Relaxed surfaces of SnTe3Ag3 (P21/c)

Miller indices refer to the conventional cell with roughly a = 7.6 Å, b = 14.5 Å, c = 8.4 Å, beta = 115.2°. A slab's termination, or an adsorbate's site, needn't be the most stable one. Unless it was free, the lattice is the bulk crystal's, which may come from another functional.

A (010) slab (12 Ag, 4 Sn and 12 Te atoms), relaxed in r2SCAN:
28
Lattice="7.6623 0 0 -3.5996 7.6968 0 0 0 27.4101" pbc="T T F"
Te 0.531 2.043 6.912
Te 2.91 5.558 7.566
Ag 2.752 2.549 8.378
Ag 0.428 4.35 8.363
Sn 6.971 0.338 8.705
Ag 4.937 4.388 9.074
Te 4.781 1.644 9.925
Te -0.617 6.1 10.232
Ag -0.86 3.391 11.045
Sn -2.954 7.405 11.118
Te 1.345 2.154 12.259
Ag 4.189 2.943 12.374
Ag 0.641 5.413 12.604
Te 3.439 5.574 12.785
Te 5.239 1.726 14.625
Ag 2.441 1.564 14.806
Ag 2.389 6.792 15.036
Te -0.455 6.003 15.152
Sn -1.154 3.557 16.292
Ag -2.66 7.239 16.365
Te 1.183 2.251 17.178
Te 2.981 5.493 17.485
Ag 6.737 0.54 18.336
Sn 5.171 4.187 18.705
Ag 2.227 0.502 19.047
Ag 0.952 6.397 19.032
Te 4.709 1.71 19.844
Te -1.269 5.892 20.498

A (001) slab (24 Ag, 8 Sn and 24 Te atoms), relaxed in r2SCAN:
56
Lattice="7.6623 0 0 0 14.7614 0 0 0 29.0173" pbc="T T F"
Sn 3.535 0.082 7.589
Te 3.974 7.736 8.152
Te 0.719 0.156 8.445
Te 0.875 10.278 8.51
Ag 3.541 5.007 8.595
Te 0.644 4.822 8.76
Ag 6.172 9.151 8.779
Te 4.631 12.441 8.882
Ag 6.071 6.289 9.031
Te 4.363 2.448 9.077
Ag 7.091 2.435 9.404
Ag 7.378 12.603 9.601
Sn 2.306 8.672 10.236
Ag 2.446 13.534 10.195
Sn 1.231 6.182 11.111
Ag 0.997 0.996 11.235
Ag 3.62 2.22 11.748
Ag 4.4 12.221 11.768
Te 6.513 7.112 12.323
Te 7.127 11.869 12.298
Te 6.444 2.382 12.399
Te 3.095 9.746 12.679
Te 2.973 14.445 12.852
Te 2.437 4.488 12.954
Ag 5.177 4.819 13.109
Ag 5.88 9.646 13.415
Ag 0.861 8.518 13.954
Sn 0.651 13.553 14.171
Sn 7.011 1.208 14.847
Ag 6.801 6.243 15.064
Ag 1.783 5.115 15.603
Ag 2.485 9.943 15.908
Te 5.225 10.274 16.063
Te 4.689 0.316 16.165
Te 4.567 5.015 16.338
Te 1.218 12.379 16.618
Te 0.536 2.892 16.719
Te 1.149 7.649 16.694
Ag 3.263 2.54 17.249
Ag 4.043 12.542 17.27
Ag 6.666 13.766 17.782
Sn 6.431 8.579 17.906
Ag 5.216 1.227 18.822
Sn 5.356 6.089 18.781
Ag 0.284 2.158 19.416
Ag 0.571 12.326 19.613
Te 3.3 12.313 19.941
Ag 1.591 8.473 19.987
Te 3.032 2.321 20.135
Ag 1.49 5.61 20.238
Te 7.019 9.939 20.257
Ag 4.121 9.754 20.422
Te 6.787 4.483 20.508
Te 6.943 14.606 20.572
Te 3.688 7.026 20.866
Sn 4.127 14.679 21.428
